Relaxed structures from a DFT study of Nb on W's site in free-standing monolayer 2H-WS2

They can include metastable forms and reference structures, such as a clean host or a free molecule. Learned potentials proposed many of the starting structures, and made any amorphous part.

A slab (NbS72W35, charge +2, net moment 1 μB), relaxed in r2SCAN+rVV10:
108
Lattice="19.0199 0 0 -9.5099 16.4717 0 0 0 19" pbc="T T F"
S 3.171 1.833 7.946
S 6.351 1.832 7.94
S 9.512 1.827 7.941
S 12.673 1.833 7.943
S 15.852 1.832 7.949
S 0.001 1.879 7.937
S -1.593 4.607 7.938
S 1.596 4.606 7.937
S 4.761 4.576 7.94
S 7.927 4.577 7.942
S 11.098 4.577 7.944
S 14.261 4.576 7.944
S -3.168 7.331 7.94
S 0.001 7.332 7.939
S 3.171 7.332 7.938
S 6.346 7.321 7.94
S 9.512 7.315 7.942
S 12.679 7.321 7.942
S -4.746 10.057 7.939
S -1.583 10.069 7.94
S 1.586 10.069 7.94
S 4.749 10.057 7.938
S 7.922 10.061 7.942
S 11.102 10.06 7.943
S -6.324 12.794 7.943
S -3.154 12.804 7.939
S 0.002 12.805 7.94
S 3.158 12.805 7.94
S 6.328 12.794 7.944
S 9.511 12.799 7.944
S -7.872 15.531 7.93
S -4.725 15.543 7.939
S 4.728 15.544 7.942
S 7.876 15.532 7.932
S -1.576 15.553 7.94
S 1.581 15.553 7.942
W 6.352 0.001 9.502
W 12.671 0.003 9.504
W 4.758 2.739 9.5
W 7.934 2.748 9.504
W 11.089 2.746 9.506
W 14.268 2.738 9.503
W -1.581 2.786 9.499
W 1.584 2.783 9.497
W -3.18 5.505 9.503
W 0.003 5.502 9.5
W 3.183 5.507 9.5
W 6.339 5.494 9.503
W 9.512 5.486 9.505
W 12.683 5.496 9.506
W -4.752 8.232 9.505
W -1.58 8.245 9.504
W 1.583 8.244 9.503
W 4.757 8.232 9.503
W 7.931 8.235 9.504
W 11.092 8.234 9.505
W -6.324 10.97 9.503
W -3.167 10.979 9.504
W 0.003 10.976 9.505
W 3.17 10.98 9.504
W 6.327 10.968 9.503
W 9.513 10.971 9.502
W -7.914 13.713 9.499
W -4.737 13.711 9.501
W -1.574 13.724 9.505
W 1.577 13.723 9.505
W 4.742 13.711 9.503
W 7.917 13.715 9.499
W -6.302 16.461 9.497
W 0.002 16.467 9.505
W 6.304 16.459 9.5
Nb 9.514 16.451 9.496
S 3.169 1.832 11.05
S 6.348 1.832 11.063
S 9.511 1.827 11.069
S 12.675 1.833 11.066
S 15.856 1.831 11.052
S 0.002 1.878 11.057
S -1.591 4.604 11.062
S 1.596 4.603 11.061
S 4.759 4.574 11.061
S 7.924 4.577 11.066
S 11.098 4.576 11.068
S 14.264 4.575 11.064
S -3.167 7.33 11.068
S 0.002 7.329 11.066
S 3.171 7.329 11.066
S 6.344 7.321 11.066
S 9.511 7.316 11.068
S 12.679 7.322 11.069
S -4.747 10.058 11.069
S -1.583 10.068 11.069
S 1.587 10.067 11.069
S 4.75 10.057 11.068
S 7.922 10.063 11.063
S 11.101 10.062 11.064
S -6.326 12.797 11.058
S -3.156 12.806 11.068
S 0.001 12.805 11.07
S 3.16 12.806 11.068
S 6.33 12.795 11.059
S 9.512 12.802 11.055
S -7.873 15.533 11.064
S -4.729 15.545 11.06
S 4.732 15.544 11.063
S 7.879 15.533 11.065
S -1.579 15.554 11.067
S 1.582 15.554 11.068

A slab (NbS72W35, charge +1, net moment 2 μB), relaxed in r2SCAN+rVV10:
108
Lattice="19.0199 0 0 -9.5099 16.4717 0 0 0 19" pbc="T T F"
S 3.167 1.832 7.946
S 6.346 1.832 7.937
S 9.51 1.828 7.935
S 12.673 1.832 7.937
S 15.851 1.832 7.946
S 0 1.879 7.936
S -1.593 4.604 7.935
S 1.592 4.604 7.935
S 4.758 4.576 7.938
S 7.924 4.577 7.937
S 11.095 4.577 7.937
S 14.261 4.576 7.938
S -3.17 7.33 7.935
S 0 7.33 7.936
S 3.169 7.33 7.935
S 6.342 7.322 7.936
S 9.51 7.317 7.936
S 12.677 7.322 7.936
S -4.749 10.059 7.934
S -1.585 10.068 7.935
S 1.584 10.068 7.935
S 4.749 10.059 7.934
S 7.921 10.062 7.937
S 11.098 10.063 7.938
S -6.328 12.796 7.94
S -3.159 12.806 7.935
S 0 12.806 7.934
S 3.158 12.806 7.935
S 6.328 12.796 7.94
S 9.51 12.803 7.941
S -7.875 15.533 7.93
S -4.729 15.545 7.936
S 4.729 15.545 7.936
S 7.875 15.533 7.93
S -1.58 15.554 7.936
S 1.579 15.555 7.936
W 6.35 0.002 9.5
W 12.669 0.002 9.5
W 4.755 2.741 9.5
W 7.93 2.746 9.5
W 11.089 2.747 9.5
W 14.263 2.741 9.5
W -1.587 2.784 9.5
W 1.585 2.784 9.5
W -3.179 5.504 9.5
W 0 5.502 9.5
W 3.178 5.504 9.5
W 6.339 5.494 9.5
W 9.509 5.488 9.5
W 12.68 5.494 9.5
W -4.755 8.234 9.5
W -1.584 8.243 9.5
W 1.583 8.244 9.5
W 4.754 8.234 9.5
W 7.928 8.234 9.5
W 11.092 8.234 9.5
W -6.328 10.97 9.5
W -3.169 10.979 9.5
W 0 10.979 9.5
W 3.168 10.979 9.5
W 6.328 10.97 9.5
W 9.509 10.974 9.5
W -7.916 13.713 9.5
W -4.741 13.715 9.5
W -1.578 13.723 9.5
W 1.577 13.723 9.5
W 4.741 13.715 9.5
W 7.915 13.714 9.5
W -6.305 16.458 9.5
W -0.001 16.469 9.5
W 6.305 16.459 9.5
Nb 9.51 16.454 9.5
S 3.167 1.832 11.053
S 6.346 1.832 11.063
S 9.51 1.828 11.065
S 12.673 1.832 11.063
S 15.851 1.832 11.054
S -0.001 1.879 11.063
S -1.593 4.604 11.065
S 1.593 4.604 11.065
S 4.758 4.576 11.062
S 7.924 4.577 11.063
S 11.095 4.577 11.063
S 14.261 4.576 11.062
S -3.17 7.33 11.065
S 0 7.33 11.064
S 3.169 7.33 11.065
S 6.342 7.322 11.064
S 9.51 7.317 11.064
S 12.677 7.322 11.064
S -4.749 10.059 11.066
S -1.585 10.068 11.065
S 1.584 10.068 11.065
S 4.749 10.059 11.066
S 7.921 10.062 11.062
S 11.098 10.063 11.062
S -6.328 12.797 11.06
S -3.159 12.806 11.065
S 0 12.806 11.066
S 3.158 12.806 11.065
S 6.327 12.796 11.06
S 9.51 12.803 11.058
S -7.875 15.532 11.07
S -4.729 15.545 11.064
S 4.729 15.545 11.063
S 7.875 15.533 11.07
S -1.58 15.554 11.064
S 1.579 15.555 11.064

A slab (NbS72W35, charge +1), relaxed in r2SCAN+rVV10:
108
Lattice="19.0199 0 0 -9.5099 16.4717 0 0 0 19" pbc="T T F"
S 3.178 1.838 7.943
S 6.351 1.83 7.94
S 9.508 1.83 7.94
S 12.677 1.835 7.941
S -0.004 1.88 7.936
S -1.589 4.611 7.937
S 1.596 4.596 7.941
S 4.757 4.578 7.942
S 7.928 4.58 7.94
S 11.098 4.575 7.942
S 14.26 4.577 7.941
S -3.168 7.329 7.941
S 0 7.332 7.939
S 3.173 7.333 7.937
S 6.344 7.32 7.941
S 9.509 7.318 7.94
S 12.68 7.324 7.94
S -4.75 10.061 7.939
S -1.582 10.071 7.939
S 1.586 10.067 7.94
S 4.747 10.06 7.937
S 7.924 10.065 7.942
S 11.101 10.059 7.94
S -6.325 12.801 7.944
S -3.156 12.805 7.938
S -0.002 12.807 7.939
S 3.161 12.807 7.939
S 6.329 12.793 7.942
S 9.508 12.802 7.943
S -7.874 15.528 7.922
S 4.724 15.544 7.937
S 7.881 15.537 7.937
S -4.737 15.55 7.944
S -1.577 15.556 7.939
S 1.58 15.552 7.941
S 15.858 1.827 7.952
W 3.191 0.011 9.5
W 12.669 0.007 9.503
W 4.768 2.742 9.502
W 11.089 2.742 9.504
W 14.275 2.74 9.502
W -1.583 2.799 9.5
W 1.582 2.76 9.5
W 7.929 2.753 9.503
W 0.008 5.504 9.502
W 3.177 5.514 9.502
W 6.339 5.489 9.503
W 9.516 5.488 9.504
W 12.68 5.499 9.504
W 15.839 5.498 9.502
W -4.75 8.235 9.504
W -1.583 8.249 9.504
W 1.583 8.239 9.503
W 4.759 8.235 9.503
W 7.927 8.24 9.503
W 11.091 8.23 9.504
W -6.331 10.977 9.503
W -3.169 10.977 9.504
W 0.005 10.979 9.504
W 3.167 10.983 9.503
W 6.325 10.966 9.502
W 9.52 10.973 9.502
W -4.732 13.714 9.502
W -1.579 13.729 9.504
W 1.576 13.72 9.504
W 4.749 13.714 9.502
W 7.912 13.724 9.5
W 11.096 13.705 9.501
W 6.296 16.445 9.501
Nb -9.473 16.451 9.499
W -3.161 16.468 9.503
W 0.004 16.469 9.504
S 15.859 1.826 11.05
S 3.177 1.837 11.058
S 6.349 1.83 11.065
S 9.508 1.83 11.067
S 12.678 1.835 11.064
S -0.004 1.879 11.063
S -1.588 4.609 11.066
S 1.596 4.594 11.061
S 4.756 4.578 11.063
S 7.927 4.58 11.067
S 11.098 4.575 11.066
S 14.261 4.576 11.064
S -3.168 7.328 11.066
S 0 7.331 11.067
S 3.173 7.332 11.069
S 6.344 7.32 11.066
S 9.509 7.318 11.067
S 12.68 7.324 11.067
S -4.751 10.062 11.068
S -1.582 10.071 11.069
S 1.587 10.066 11.068
S 4.748 10.06 11.069
S 7.924 10.066 11.063
S 11.101 10.06 11.065
S -6.326 12.802 11.059
S -3.158 12.805 11.068
S -0.001 12.808 11.069
S 3.162 12.808 11.067
S 6.33 12.794 11.061
S 9.508 12.803 11.059
S -7.874 15.528 11.078
S 4.726 15.544 11.066
S 7.882 15.538 11.064
S -4.738 15.551 11.059
S -1.578 15.557 11.068
S 1.581 15.553 11.066

A slab (NbS72W35, net moment 1 μB), relaxed in r2SCAN+rVV10:
108
Lattice="19.0199 0 0 -9.5099 16.4717 0 0 0 19" pbc="T T F"
S 3.177 1.833 7.944
S 6.347 1.83 7.945
S 9.51 1.83 7.947
S 12.676 1.832 7.946
S -0.002 1.881 7.933
S -1.589 4.606 7.94
S 1.593 4.596 7.942
S 4.758 4.579 7.945
S 7.928 4.577 7.946
S 11.096 4.576 7.948
S 14.262 4.578 7.946
S -3.17 7.329 7.946
S 0.001 7.333 7.944
S 3.172 7.33 7.942
S 6.342 7.32 7.945
S 9.511 7.318 7.946
S 12.68 7.322 7.947
S -4.748 10.062 7.945
S -1.582 10.069 7.946
S 1.584 10.068 7.945
S 4.748 10.061 7.942
S 7.924 10.062 7.945
S 11.099 10.06 7.945
S -6.324 12.797 7.945
S -3.159 12.806 7.945
S -0.001 12.809 7.946
S 3.161 12.806 7.944
S 6.326 12.795 7.943
S 9.511 12.804 7.944
S -7.876 15.528 7.923
S 4.727 15.546 7.941
S 7.88 15.533 7.934
S -4.735 15.551 7.945
S -1.578 15.554 7.945
S 1.578 15.553 7.946
S 15.853 1.829 7.952
W 3.191 0.001 9.501
W 9.51 -0.001 9.51
W 12.668 0.001 9.508
W 4.761 2.745 9.505
W 7.927 2.748 9.509
W 11.093 2.744 9.51
W 14.269 2.744 9.507
W -1.584 2.788 9.502
W 1.587 2.763 9.501
W -3.176 5.501 9.508
W 0.004 5.505 9.505
W 3.175 5.506 9.505
W 6.341 5.49 9.508
W 9.512 5.49 9.51
W 12.68 5.494 9.51
W -4.753 8.237 9.51
W -1.583 8.244 9.51
W 1.586 8.24 9.508
W 4.756 8.236 9.508
W 7.926 8.235 9.508
W 11.094 8.233 9.509
W -6.332 10.973 9.507
W -3.166 10.979 9.51
W 0.002 10.981 9.511
W 3.167 10.979 9.509
W 6.33 10.969 9.506
W 9.514 10.976 9.505
W -7.915 13.708 9.502
W -4.74 13.718 9.506
W -1.58 13.725 9.51
W 1.58 13.722 9.51
W 4.745 13.716 9.506
W 7.911 13.716 9.502
Nb -9.485 16.457 9.499
W -3.159 16.469 9.507
W 6.304 16.451 9.502
S 3.173 1.832 11.06
S 6.344 1.83 11.069
S 9.509 1.83 11.073
S 12.679 1.832 11.07
S 15.857 1.827 11.054
S -0.001 1.878 11.067
S -1.587 4.602 11.069
S 1.593 4.592 11.065
S 4.756 4.577 11.067
S 7.926 4.577 11.072
S 11.096 4.575 11.072
S 14.264 4.576 11.07
S -3.169 7.327 11.073
S 0.002 7.329 11.072
S 3.172 7.328 11.072
S 6.342 7.32 11.071
S 9.51 7.32 11.073
S 12.68 7.322 11.073
S -4.751 10.063 11.074
S -1.582 10.068 11.075
S 1.585 10.066 11.074
S 4.751 10.061 11.073
S 7.924 10.065 11.068
S 11.097 10.063 11.07
S -6.328 12.8 11.065
S -3.163 12.808 11.074
S 0 12.809 11.075
S 3.164 12.807 11.072
S 6.33 12.797 11.065
S 9.51 12.807 11.061
S -7.878 15.53 11.077
S 4.731 15.546 11.07
S 7.883 15.534 11.067
S -4.739 15.552 11.065
S -1.58 15.555 11.074
S 1.58 15.554 11.073

A slab (NbS72W35, charge +1, net moment 2 μB), relaxed in HSE06:
108
Lattice="18.9535 0 0 -9.4768 16.4142 0 0 0 19" pbc="T T F"
S 6.324 1.826 7.941
S 9.477 1.823 7.939
S 12.629 1.826 7.941
S 0 1.874 7.948
S -1.588 4.592 7.937
S 1.588 4.592 7.937
S 4.743 4.561 7.942
S 7.897 4.561 7.941
S 11.057 4.561 7.941
S 14.211 4.56 7.942
S -3.16 7.305 7.939
S 0 7.306 7.94
S 3.16 7.304 7.939
S 6.321 7.296 7.94
S 9.477 7.292 7.94
S 12.632 7.296 7.94
S -4.733 10.024 7.938
S -1.579 10.033 7.939
S 1.579 10.033 7.939
S 4.733 10.024 7.938
S 7.894 10.027 7.941
S 11.06 10.027 7.941
S -6.306 12.75 7.943
S -3.149 12.761 7.939
S 0 12.762 7.938
S 3.148 12.76 7.939
S 6.306 12.751 7.943
S 9.477 12.757 7.944
S -7.844 15.477 7.936
S -4.708 15.489 7.938
S -1.574 15.5 7.94
S 1.573 15.5 7.94
S 4.708 15.489 7.938
S 7.844 15.477 7.937
S 3.157 1.823 7.952
S 15.797 1.824 7.952
W 6.33 0.002 9.5
W 9.477 -0.001 9.5
W 12.624 0.002 9.5
W 4.739 2.732 9.5
W 7.903 2.736 9.5
W 11.051 2.736 9.5
W 14.215 2.732 9.5
W -1.581 2.783 9.5
W 1.581 2.782 9.5
W -3.168 5.485 9.5
W 0 5.485 9.5
W 3.168 5.484 9.5
W 6.318 5.475 9.5
W 9.477 5.47 9.5
W 12.635 5.475 9.5
W -4.74 8.206 9.5
W -1.579 8.215 9.5
W 1.579 8.215 9.5
W 4.739 8.206 9.5
W 7.9 8.205 9.5
W 11.054 8.205 9.5
W -6.307 10.931 9.5
W -3.157 10.94 9.5
W 0 10.941 9.5
W 3.157 10.94 9.5
W 6.307 10.931 9.5
W 9.477 10.935 9.5
W -7.888 13.663 9.5
W -4.726 13.667 9.5
W -1.572 13.675 9.5
W 1.572 13.675 9.5
W 4.726 13.667 9.5
W 7.888 13.664 9.5
W -6.273 16.397 9.5
W 6.273 16.396 9.5
Nb 9.478 16.385 9.5
S 3.156 1.824 11.048
S 15.797 1.824 11.048
S 6.324 1.826 11.059
S 9.477 1.823 11.061
S 12.629 1.826 11.059
S 0 1.874 11.052
S -1.588 4.592 11.062
S 1.588 4.592 11.062
S 4.743 4.561 11.058
S 7.897 4.561 11.059
S 11.057 4.561 11.059
S 14.211 4.561 11.058
S -3.16 7.305 11.06
S 0 7.306 11.06
S 3.16 7.305 11.06
S 6.321 7.296 11.06
S 9.477 7.292 11.06
S 12.633 7.296 11.06
S -4.733 10.024 11.062
S -1.579 10.033 11.061
S 1.579 10.034 11.061
S 4.733 10.024 11.062
S 7.894 10.027 11.058
S 11.06 10.027 11.058
S -6.306 12.75 11.057
S -3.148 12.761 11.06
S 0 12.762 11.062
S 3.148 12.76 11.06
S 6.306 12.751 11.056
S 9.477 12.757 11.056
S -7.844 15.477 11.064
S -4.708 15.489 11.062
S -1.573 15.5 11.06
S 1.573 15.5 11.06
S 4.708 15.489 11.061
S 7.844 15.477 11.063

A slab (NbS72W35, charge +1), relaxed in HSE06:
108
Lattice="18.9535 0 0 -9.4768 16.4142 0 0 0 19" pbc="T T F"
S 3.169 1.832 7.944
S 6.328 1.823 7.943
S 9.474 1.823 7.943
S 12.632 1.828 7.944
S -0.006 1.87 7.944
S -1.583 4.599 7.935
S 1.591 4.577 7.945
S 4.74 4.562 7.946
S 7.899 4.563 7.943
S 11.058 4.558 7.945
S 14.209 4.56 7.944
S -3.158 7.302 7.945
S 0 7.305 7.943
S 3.161 7.306 7.94
S 6.321 7.293 7.944
S 9.475 7.291 7.943
S 12.635 7.298 7.943
S -4.735 10.026 7.942
S -1.578 10.036 7.941
S 1.58 10.031 7.943
S 4.73 10.023 7.94
S 7.896 10.028 7.946
S 11.062 10.022 7.942
S 6.309 12.748 7.945
S -6.306 12.757 7.948
S -3.149 12.761 7.94
S -0.003 12.762 7.941
S 3.15 12.761 7.943
S 9.475 12.754 7.944
S -7.846 15.473 7.919
S -4.724 15.497 7.948
S -1.574 15.502 7.942
S 1.574 15.498 7.944
S 4.702 15.485 7.934
S 7.854 15.485 7.944
S 15.807 1.817 7.959
W 3.174 0.014 9.501
W 9.478 -0.002 9.503
W 12.626 0.006 9.502
W 1.58 2.746 9.501
W 4.752 2.732 9.502
W 7.9 2.742 9.503
W 11.05 2.732 9.503
W 14.224 2.731 9.501
W -1.575 2.804 9.5
W 0.006 5.482 9.502
W 3.165 5.493 9.502
W 6.318 5.47 9.503
W 9.48 5.469 9.503
W 12.636 5.479 9.503
W 15.784 5.477 9.502
W -4.737 8.207 9.503
W -1.578 8.219 9.503
W 1.58 8.209 9.503
W 4.741 8.206 9.503
W 7.899 8.208 9.503
W 11.052 8.201 9.503
W -6.311 10.936 9.502
W -3.158 10.939 9.503
W 0.003 10.941 9.503
W 3.157 10.941 9.503
W 6.302 10.927 9.502
W 9.487 10.933 9.502
W -4.718 13.667 9.502
W -1.576 13.679 9.503
W 1.57 13.671 9.502
W 4.732 13.668 9.501
W 7.889 13.673 9.5
W 11.051 13.658 9.501
Nb -9.424 16.383 9.499
W -3.15 16.412 9.502
W 6.261 16.377 9.5
S 15.807 1.816 11.042
S 3.168 1.831 11.058
S 6.328 1.823 11.063
S 9.474 1.823 11.063
S 12.633 1.828 11.06
S -0.007 1.869 11.055
S -1.583 4.598 11.068
S 1.59 4.575 11.058
S 4.739 4.561 11.059
S 7.899 4.563 11.064
S 11.059 4.558 11.061
S 14.21 4.559 11.06
S -3.158 7.302 11.06
S 0 7.304 11.062
S 3.161 7.305 11.066
S 6.321 7.293 11.062
S 9.475 7.292 11.064
S 12.635 7.298 11.063
S -4.735 10.027 11.064
S -1.578 10.036 11.064
S 1.58 10.031 11.063
S 4.731 10.024 11.066
S 7.896 10.029 11.059
S 11.062 10.023 11.062
S 6.31 12.749 11.058
S -6.307 12.758 11.055
S -3.149 12.761 11.065
S -0.003 12.763 11.064
S 3.151 12.762 11.062
S 9.475 12.755 11.058
S -7.847 15.473 11.081
S -4.725 15.498 11.055
S -1.574 15.502 11.064
S 1.574 15.498 11.06
S 4.704 15.486 11.068
S 7.855 15.486 11.055

A slab (NbS72W35, net moment 1 μB), relaxed in HSE06:
108
Lattice="18.9535 0 0 -9.4768 16.4142 0 0 0 19" pbc="T T F"
S 3.165 1.826 7.944
S 6.323 1.824 7.942
S 9.476 1.824 7.941
S 12.633 1.825 7.942
S -0.003 1.871 7.941
S -1.583 4.593 7.936
S 1.587 4.576 7.942
S 4.741 4.562 7.943
S 7.899 4.56 7.942
S 11.056 4.559 7.943
S 14.213 4.561 7.942
S -3.16 7.303 7.942
S 0.002 7.305 7.941
S 3.161 7.302 7.939
S 6.319 7.294 7.942
S 9.477 7.293 7.942
S 12.635 7.296 7.941
S -4.734 10.028 7.94
S -1.578 10.033 7.94
S 1.578 10.031 7.941
S 4.734 10.026 7.939
S 7.896 10.028 7.943
S 11.059 10.026 7.942
S -6.306 12.754 7.944
S -3.152 12.763 7.94
S -0.001 12.764 7.94
S 3.151 12.76 7.941
S 6.307 12.751 7.943
S 9.478 12.76 7.944
S -7.848 15.474 7.923
S -4.722 15.498 7.944
S -1.575 15.5 7.94
S 1.572 15.499 7.942
S 4.708 15.488 7.937
S 7.855 15.481 7.942
S 15.802 1.82 7.957
W 3.179 0.002 9.5
W 6.329 -0.002 9.5
W 9.475 -0.001 9.5
W 12.624 0 9.5
W 4.744 2.735 9.5
W 7.899 2.737 9.5
W 11.054 2.734 9.5
W 14.217 2.734 9.5
W -1.577 2.79 9.5
W 1.586 2.751 9.5
W -3.165 5.481 9.5
W 0.003 5.485 9.5
W 3.164 5.484 9.5
W 6.32 5.471 9.5
W 9.477 5.471 9.5
W 12.636 5.474 9.5
W -4.739 8.209 9.5
W -1.578 8.214 9.5
W 1.581 8.211 9.5
W 4.738 8.207 9.5
W 7.898 8.205 9.5
W 11.056 8.204 9.5
W -6.311 10.934 9.5
W -3.156 10.941 9.5
W 0 10.942 9.5
W 3.156 10.939 9.5
W 6.309 10.932 9.5
W 9.48 10.938 9.5
W -4.727 13.672 9.5
W -1.576 13.677 9.5
W 1.574 13.674 9.5
W 4.728 13.669 9.5
W 7.887 13.665 9.5
W 11.064 13.66 9.5
Nb -9.438 16.392 9.5
W 6.272 16.385 9.5
S 15.802 1.82 11.043
S 3.165 1.826 11.056
S 6.323 1.824 11.059
S 9.476 1.824 11.059
S 12.633 1.825 11.058
S -0.003 1.871 11.058
S -1.582 4.592 11.064
S 1.587 4.575 11.058
S 4.74 4.561 11.057
S 7.899 4.56 11.059
S 11.056 4.559 11.058
S 14.213 4.561 11.058
S -3.16 7.303 11.059
S 0.002 7.305 11.06
S 3.161 7.301 11.061
S 6.319 7.294 11.059
S 9.477 7.293 11.059
S 12.635 7.296 11.059
S -4.734 10.028 11.06
S -1.578 10.033 11.06
S 1.579 10.031 11.06
S 4.734 10.026 11.061
S 7.896 10.028 11.057
S 11.059 10.026 11.059
S -6.306 12.754 11.057
S -3.153 12.763 11.06
S -0.001 12.764 11.06
S 3.151 12.76 11.06
S 6.308 12.752 11.058
S 9.478 12.76 11.056
S -7.848 15.474 11.077
S -4.722 15.498 11.057
S -1.575 15.5 11.06
S 1.572 15.499 11.059
S 4.708 15.488 11.064
S 7.855 15.481 11.058

A slab (NbS72W35, charge +2, net moment 1 μB), relaxed in HSE06:
108
Lattice="18.9535 0 0 -9.4768 16.4142 0 0 0 19" pbc="T T F"
S 6.327 1.824 7.94
S 9.474 1.821 7.937
S 12.629 1.829 7.941
S -0.002 1.872 7.949
S -1.587 4.595 7.937
S 1.591 4.591 7.936
S 4.741 4.559 7.94
S 7.897 4.563 7.94
S 11.059 4.559 7.94
S 14.209 4.559 7.942
S -3.157 7.303 7.939
S -0.002 7.304 7.939
S 3.161 7.307 7.939
S 6.324 7.294 7.938
S 9.474 7.29 7.938
S 12.633 7.299 7.939
S -4.735 10.023 7.937
S -1.579 10.036 7.937
S 1.582 10.031 7.937
S 4.73 10.022 7.936
S 7.894 10.029 7.941
S 11.063 10.024 7.94
S 6.308 12.748 7.943
S -6.306 12.753 7.943
S -3.146 12.759 7.938
S -0.002 12.76 7.937
S 3.148 12.763 7.939
S 9.474 12.755 7.944
S -7.842 15.476 7.936
S -4.71 15.487 7.938
S -1.573 15.502 7.939
S 1.576 15.498 7.94
S 4.705 15.487 7.938
S 7.844 15.48 7.937
S 3.157 1.827 7.951
S 15.801 1.821 7.952
W 6.326 -0.001 9.5
W 12.624 0.008 9.5
W 4.743 2.73 9.5
W 7.903 2.74 9.499
W 11.046 2.732 9.5
W 14.222 2.728 9.5
W -1.58 2.788 9.5
W 1.577 2.782 9.5
W 0.005 5.482 9.5
W 3.169 5.488 9.499
W 6.314 5.472 9.499
W 9.482 5.467 9.499
W 12.635 5.481 9.5
W 15.782 5.481 9.5
W -4.735 8.203 9.5
W -1.579 8.22 9.5
W 1.575 8.212 9.499
W 4.744 8.204 9.499
W 7.9 8.209 9.499
W 11.049 8.201 9.5
W -6.307 10.936 9.5
W -3.161 10.937 9.5
W 0.005 10.938 9.5
W 3.157 10.944 9.5
W 6.301 10.926 9.5
W 9.483 10.931 9.5
W -4.721 13.663 9.5
W -1.572 13.679 9.5
W 1.567 13.671 9.5
W 4.731 13.663 9.5
W 7.888 13.67 9.5
W 11.06 13.661 9.5
W -6.273 16.401 9.5
W 0.004 16.411 9.5
W 6.269 16.392 9.5
Nb 9.482 16.382 9.5
S 3.157 1.827 11.048
S 15.801 1.821 11.049
S 6.327 1.824 11.059
S 9.474 1.821 11.062
S 12.629 1.829 11.059
S -0.001 1.873 11.052
S -1.587 4.595 11.063
S 1.591 4.592 11.064
S 4.741 4.559 11.058
S 7.897 4.563 11.059
S 11.059 4.559 11.059
S 14.209 4.559 11.058
S -3.157 7.303 11.06
S -0.002 7.305 11.06
S 3.161 7.307 11.06
S 6.324 7.294 11.06
S 9.474 7.29 11.061
S 12.633 7.299 11.061
S -4.735 10.023 11.062
S -1.579 10.036 11.062
S 1.582 10.031 11.062
S 4.73 10.022 11.063
S 7.894 10.029 11.058
S 11.063 10.024 11.059
S 6.308 12.747 11.057
S -6.305 12.753 11.057
S -3.145 12.758 11.061
S -0.003 12.76 11.063
S 3.148 12.763 11.061
S 9.475 12.754 11.056
S -7.842 15.476 11.064
S -4.71 15.487 11.062
S -1.573 15.502 11.06
S 1.575 15.498 11.06
S 4.705 15.486 11.062
S 7.844 15.48 11.064

A slab (NbS72W35, charge -1), relaxed in r2SCAN+rVV10:
108
Lattice="19.0199 0 0 -9.5099 16.4717 0 0 0 19" pbc="T T F"
S 3.17 1.829 7.941
S 6.342 1.829 7.938
S 9.511 1.829 7.938
S 12.68 1.829 7.939
S 15.851 1.829 7.942
S 0.001 1.872 7.919
S -1.588 4.587 7.937
S 1.588 4.587 7.937
S 4.755 4.576 7.938
S 7.925 4.575 7.938
S 11.095 4.575 7.938
S 14.265 4.576 7.938
S -3.169 7.325 7.936
S 0 7.325 7.936
S 3.17 7.325 7.936
S 6.339 7.321 7.938
S 9.51 7.321 7.938
S 12.68 7.321 7.938
S -4.751 10.064 7.936
S -1.583 10.066 7.936
S 1.584 10.067 7.937
S 4.752 10.064 7.936
S 7.924 10.066 7.938
S 11.096 10.065 7.938
S -6.33 12.802 7.937
S -3.165 12.808 7.936
S 0.001 12.809 7.937
S 3.167 12.809 7.937
S 6.332 12.804 7.937
S 9.511 12.812 7.941
S -7.887 15.535 7.919
S 7.89 15.536 7.92
S -4.742 15.552 7.936
S -1.58 15.553 7.936
S 1.583 15.554 7.937
S 4.744 15.553 7.938
Nb 0.002 0 9.5
W 4.756 2.745 9.499
W 7.926 2.745 9.5
W 11.095 2.745 9.5
W 14.265 2.745 9.5
W -1.586 2.76 9.5
W 1.588 2.76 9.5
W -3.171 5.498 9.5
W 0 5.499 9.5
W 3.171 5.498 9.5
W 6.34 5.491 9.5
W 9.51 5.49 9.5
W 12.68 5.491 9.5
W -4.753 8.237 9.5
W -1.584 8.239 9.5
W 1.585 8.239 9.5
W 4.753 8.237 9.5
W 7.925 8.236 9.5
W 11.095 8.235 9.5
W -6.333 10.976 9.5
W -3.166 10.979 9.5
W 0.001 10.981 9.5
W 3.167 10.98 9.5
W 6.334 10.976 9.5
W 9.51 10.981 9.5
W -7.912 13.716 9.5
W -4.746 13.722 9.5
W -1.581 13.724 9.5
W 1.583 13.724 9.5
W 4.748 13.722 9.5
W 7.914 13.717 9.5
W -6.324 16.465 9.499
W -3.162 16.468 9.5
W 0.001 16.469 9.5
W 3.163 16.468 9.5
W 6.327 16.466 9.5
S 3.17 1.829 11.058
S 6.341 1.829 11.061
S 9.51 1.829 11.062
S 12.68 1.829 11.062
S 15.852 1.83 11.058
S 0.001 1.872 11.081
S -1.588 4.587 11.063
S 1.588 4.587 11.063
S 4.755 4.576 11.061
S 7.925 4.575 11.061
S 11.095 4.575 11.062
S 14.265 4.577 11.062
S -3.17 7.325 11.063
S 0 7.325 11.063
S 3.17 7.324 11.063
S 6.339 7.321 11.062
S 9.51 7.321 11.062
S 12.68 7.321 11.062
S -4.751 10.064 11.063
S -1.583 10.066 11.063
S 1.584 10.066 11.063
S 4.752 10.064 11.064
S 7.924 10.066 11.061
S 11.096 10.065 11.061
S -6.33 12.802 11.063
S -3.165 12.808 11.063
S 0.001 12.809 11.064
S 3.167 12.809 11.064
S 6.332 12.803 11.063
S 9.511 12.812 11.059
S -7.886 15.535 11.08
S 7.891 15.536 11.081
S -4.742 15.553 11.063
S -1.581 15.554 11.063
S 1.582 15.554 11.064
S 4.744 15.553 11.064
